Relaxed crystal structures

Ag3(SeO4)F (P-43m), relaxed in r2SCAN:
{"group": "P-43m", "cell": {"a": 5.103}, "sites": [["Ag", "3c", 0, 0.5, 0.5], ["Se", "1a", 0, 0, 0], ["O", "4e", 0.1877, 0.1877, 0.1877], ["F", "1b", 0.5, 0.5, 0.5]]}

K3Ag5F16 (P422), relaxed in r2SCAN:
{"group": "P422", "cell": {"a": 5.756, "c": 11.329}, "sites": [["Ag", "1a", 0, 0, 0], ["K", "1b", 0, 0, 0.5], ["K", "1c", 0.5, 0.5, 0], ["K", "1d", 0.5, 0.5, 0.5], ["Ag", "4i", 0, 0.5, 0.2404], ["F", "8p", 0.1562, 0.6853, 0.8785], ["F", "8p", 0.1693, 0.6731, 0.6418]]}

K3TlAg4F16 (P422), relaxed in r2SCAN:
{"group": "P422", "cell": {"a": 5.771, "c": 11.202}, "sites": [["Tl", "1a", 0, 0, 0], ["K", "1b", 0, 0, 0.5], ["K", "1c", 0.5, 0.5, 0], ["K", "1d", 0.5, 0.5, 0.5], ["Ag", "4i", 0, 0.5, 0.2368], ["F", "8p", 0.153, 0.7024, 0.8909], ["F", "8p", 0.1753, 0.6808, 0.6452]]}

K4Ag4BrF15 (Cm), relaxed in r2SCAN:
{"group": "Cm", "cell": {"a": 8.653, "b": 8.366, "c": 11.553, "beta": 91.78}, "sites": [["K", "4b", 0, 0.2308, 0], ["K", "4b", 0.0398, 0.2536, 0.4865], ["Ag", "2a", 0.2653, 0, 0.7435], ["Ag", "2a", 0.2769, 0, 0.2407], ["Ag", "2a", 0.7688, 0, 0.2376], ["Ag", "2a", 0.8196, 0, 0.7098], ["Br", "2a", 0.5908, 0, 0.8153], ["F", "2a", 0.0087, 0, 0.6194], ["F", "2a", 0.0848, 0, 0.1501], ["F", "2a", 0.1567, 0, 0.3769], ["F", "2a", 0.3989, 0, 0.1044], ["F", "2a", 0.4673, 0, 0.3321], ["F", "2a", 0.6955, 0, 0.5682], ["F", "2a", 0.9467, 0, 0.8504], ["F", "4b", 0.2492, 0.3355, 0.1216], ["F", "4b", 0.2522, 0.1622, 0.8618], ["F", "4b", 0.2912, 0.333, 0.3507], ["F", "4b", 0.2943, 0.1673, 0.6295]]}

Rb4Ag4BrF15 (Cm), relaxed in r2SCAN:
{"group": "Cm", "cell": {"a": 8.98, "b": 8.452, "c": 12.021, "beta": 91.55}, "sites": [["Rb", "4b", 0, 0.2358, 0], ["Rb", "4b", 0.0307, 0.256, 0.4877], ["Ag", "2a", 0.2595, 0, 0.743], ["Ag", "2a", 0.2691, 0, 0.2421], ["Ag", "2a", 0.7651, 0, 0.238], ["Ag", "2a", 0.8172, 0, 0.709], ["Br", "2a", 0.5778, 0, 0.7869], ["F", "2a", 0.0131, 0, 0.639], ["F", "2a", 0.0712, 0, 0.1737], ["F", "2a", 0.1822, 0, 0.3859], ["F", "2a", 0.3569, 0, 0.0982], ["F", "2a", 0.4663, 0, 0.3105], ["F", "2a", 0.7253, 0, 0.5619], ["F", "2a", 0.9149, 0, 0.8541], ["F", "4b", 0.2475, 0.3381, 0.1261], ["F", "4b", 0.245, 0.1602, 0.8563], ["F", "4b", 0.2838, 0.3354, 0.3471], ["F", "4b", 0.2869, 0.1651, 0.6335]]}

RbAgF4 (I4/mcm), relaxed in r2SCAN:
{"group": "I4/mcm", "cell": {"a": 5.986, "c": 12.243}, "sites": [["Rb", "4a", 0, 0, 0.25], ["Ag", "4d", 0, 0.5, 0], ["F", "16l", 0.1626, 0.6626, 0.1093]]}

K4Ag6BaF24 (I4), relaxed in r2SCAN:
{"group": "I4", "cell": {"a": 5.894, "c": 35.115}, "sites": [["Ba", "2a", 0, 0, 0.0012], ["K", "2a", 0, 0, 0.5015], ["K", "2a", 0, 0, 0.1715], ["K", "2a", 0, 0, 0.33], ["K", "2a", 0, 0, 0.8288], ["Ag", "4b", 0, 0.5, 0.0819], ["Ag", "4b", 0, 0.5, 0.2524], ["Ag", "4b", 0, 0.5, 0.4173], ["F", "8c", 0.1634, 0.6696, 0.042], ["F", "8c", 0.1575, 0.6737, 0.1184], ["F", "8c", 0.84, 0.6707, 0.2152], ["F", "8c", 0.8367, 0.6677, 0.2914], ["F", "8c", 0.1678, 0.665, 0.3802], ["F", "8c", 0.1684, 0.6654, 0.4562]]}

K4Ag6BaF24 (P1), relaxed in r2SCAN:
{"group": "P1", "cell": {"a": 5.895, "b": 5.909, "c": 17.652, "alpha": 81.5, "beta": 80.57, "gamma": 90.07}, "sites": [["Ba", "1a", -0.0004, 0.0137, 0.0041], ["K", "1a", 0.4971, 0.4975, 0.004], ["K", "1a", 0.8667, 0.8287, 0.3467], ["K", "1a", 0.6682, 0.6517, 0.6539], ["K", "1a", 0.1684, 0.1796, 0.652], ["Ag", "1a", 0.9337, 0.4291, 0.1663], ["Ag", "1a", 0.4363, 0.9331, 0.1654], ["Ag", "1a", 0.266, 0.7276, 0.5046], ["Ag", "1a", 0.7625, 0.2308, 0.5051], ["Ag", "1a", 0.5795, 0.0833, 0.8328], ["Ag", "1a", 0.0789, 0.586, 0.8335], ["F", "1a", 0.1, 0.5838, 0.2275], ["F", "1a", 0.7779, 0.2284, 0.2515], ["F", "1a", 0.7692, 0.2816, 0.0966], ["F", "1a", 0.1009, 0.6241, 0.0739], ["F", "1a", 0.64, 0.7451, 0.2185], ["F", "1a", 0.2773, 0.0258, 0.2563], ["F", "1a", 0.2493, 0.1367, 0.1026], ["F", "1a", 0.5951, 0.8411, 0.0681], ["F", "1a", 0.0056, 0.5232, 0.5529], ["F", "1a", 0.2872, 0.7965, 0.6077], ["F", "1a", 0.5346, 0.9183, 0.4629], ["F", "1a", 0.2392, 0.6586, 0.4048], ["F", "1a", 0.5144, 0.4021, 0.556], ["F", "1a", 0.7874, 0.0688, 0.6075], ["F", "1a", 1.0063, 0.0518, 0.4601], ["F", "1a", 0.7402, 0.3991, 0.4065], ["F", "1a", 0.7126, 0.2116, 0.9119], ["F", "1a", 0.3729, 0.882, 0.9119], ["F", "1a", 0.4432, 0.956, 0.7576], ["F", "1a", 0.7825, 0.2859, 0.7575], ["F", "1a", 0.21, 0.3799, 0.9112], ["F", "1a", 0.8779, 0.7154, 0.9144], ["F", "1a", 0.2777, 0.4526, 0.7567], ["F", "1a", 0.9436, 0.7874, 0.7599]]}

K6Ag6BrF23 (Cm), relaxed in r2SCAN:
{"group": "Cm", "cell": {"a": 8.524, "b": 8.339, "c": 17.922, "beta": 104.73}, "sites": [["K", "4b", 0.005, 0.2453, 0], ["K", "4b", 0.1881, 0.2532, 0.3282], ["K", "4b", 0.311, 0.2294, 0.6736], ["Ag", "2a", 0.4975, 0, 0.5023], ["Ag", "2a", 0.3471, 0, 0.1629], ["Ag", "2a", 0.8463, 0, 0.1619], ["Ag", "2a", 0.0406, 0, 0.4795], ["Ag", "2a", 0.6624, 0, 0.8356], ["Ag", "2a", 0.1548, 0, 0.8352], ["Br", "2a", 0.8491, 0, 0.5537], ["F", "2a", 0.1993, 0, 0.4171], ["F", "2a", 0.1321, 0, 0.0942], ["F", "2a", 0.2477, 0, 0.2475], ["F", "2a", 0.4472, 0, 0.0782], ["F", "2a", 0.5615, 0, 0.2314], ["F", "2a", 0.8667, 0, 0.3867], ["F", "2a", 0.217, 0, 0.5719], ["F", "2a", 0.8831, 0, 0.8979], ["F", "2a", 0.5786, 0, 0.925], ["F", "2a", 0.7465, 0, 0.7458], ["F", "2a", 0.4405, 0, 0.7739], ["F", "4b", 0.2984, 0.3341, 0.0849], ["F", "4b", 0.5222, 0.1626, 0.5814], ["F", "4b", 0.3945, 0.333, 0.238], ["F", "4b", 0.4907, 0.1677, 0.4263], ["F", "4b", 0.2108, 0.166, 0.9115], ["F", "4b", 0.1005, 0.1653, 0.758]]}

Na6Ag6ClF23 (Cm), relaxed in r2SCAN:
{"group": "Cm", "cell": {"a": 7.908, "b": 7.859, "c": 16.348, "beta": 105.18}, "sites": [["Na", "4b", 0.005, 0.2503, 0], ["Na", "4b", 0.1804, 0.2501, 0.3278], ["Na", "4b", 0.3164, 0.2255, 0.6708], ["Ag", "2a", 0.4991, 0, 0.4981], ["Ag", "2a", 0.3416, 0, 0.1615], ["Ag", "2a", 0.8432, 0, 0.1635], ["Ag", "2a", 0.0168, 0, 0.4847], ["Ag", "2a", 0.6645, 0, 0.8345], ["Ag", "2a", 0.1614, 0, 0.8355], ["Cl", "2a", 0.8641, 0, 0.5809], ["F", "2a", 0.1579, 0, 0.4026], ["F", "2a", 0.1192, 0, 0.0768], ["F", "2a", 0.2095, 0, 0.2451], ["F", "2a", 0.4744, 0, 0.0777], ["F", "2a", 0.5632, 0, 0.2458], ["F", "2a", 0.799, 0, 0.3969], ["F", "2a", 0.2307, 0, 0.5758], ["F", "2a", 0.8894, 0, 0.9165], ["F", "2a", 0.5376, 0, 0.9203], ["F", "2a", 0.7899, 0, 0.7479], ["F", "2a", 0.4374, 0, 0.7528], ["F", "4b", 0.298, 0.3224, 0.079], ["F", "4b", 0.5338, 0.1745, 0.5846], ["F", "4b", 0.3881, 0.3217, 0.2474], ["F", "4b", 0.4742, 0.1784, 0.4137], ["F", "4b", 0.2112, 0.1778, 0.9195], ["F", "4b", 0.1138, 0.1781, 0.7512]]}

K6Ag6BrF23 (Fmm2), relaxed in r2SCAN:
{"group": "Fmm2", "cell": {"a": 8.465, "b": 8.361, "c": 35.083}, "sites": [["K", "8b", 0.25, 0.25, 0.088], ["K", "8b", 0.25, 0.25, 0.2522], ["K", "8b", 0.25, 0.25, 0.4169], ["Ag", "4a", 0, 0, 0.9865], ["Ag", "4a", 0, 0, 0.5004], ["Ag", "4a", 0, 0, 0.1711], ["Ag", "4a", 0, 0, 0.6682], ["Ag", "4a", 0, 0, 0.335], ["Ag", "4a", 0, 0, 0.8299], ["Br", "4a", 0, 0, 0.0547], ["F", "4a", 0, 0, 0.9311], ["F", "8d", 0.227, 0, 0.985], ["F", "8c", 0, 0.1591, 0.5402], ["F", "8c", 0, 0.1686, 0.462], ["F", "8c", 0, 0.1664, 0.133], ["F", "8c", 0, 0.1653, 0.209], ["F", "8d", 0.1638, 0, 0.63], ["F", "8d", 0.1644, 0, 0.7059], ["F", "8d", 0.164, 0, 0.2968], ["F", "8d", 0.1628, 0, 0.3732], ["F", "8c", 0, 0.1644, 0.7916], ["F", "8c", 0, 0.1709, 0.8665]]}

K6Ag6BrF23 (Cm), relaxed in r2SCAN:
{"group": "Cm", "cell": {"a": 8.892, "b": 33.819, "c": 5.95, "beta": 135.85}, "sites": [["K", "4b", 0.5137, 0.0824, 0.5278], ["K", "4b", 0, 0.0858, 0.5], ["K", "4b", 0.0063, 0.2499, 0.5298], ["Ag", "2a", 0.9221, 0, -0.045], ["Ag", "2a", 0.4944, 0, 0.9837], ["Ag", "4b", 0.0115, 0.1689, 0.0258], ["Ag", "4b", 0.5042, 0.1661, 0.0227], ["Br", "2a", 0.2307, 0, 0.0598], ["F", "2a", 0.6346, 0, 0.7821], ["F", "4b", 0.9243, 0.0573, -0.0255], ["F", "4b", 0.6766, 0.0401, 0.3116], ["F", "4b", 0.3121, 0.0407, 0.6615], ["F", "4b", 0.1786, 0.1274, 0.34], ["F", "4b", 0.84, 0.1325, 0.6689], ["F", "4b", 0.1799, 0.2057, 0.3787], ["F", "4b", 0.8457, 0.2108, 0.7172], ["F", "4b", 0.6679, 0.1307, 0.0095], ["F", "4b", 0.3579, 0.1231, 0.013], ["F", "4b", 0.6529, 0.2089, 0.0362], ["F", "4b", 0.3395, 0.2015, 0.0344]]}
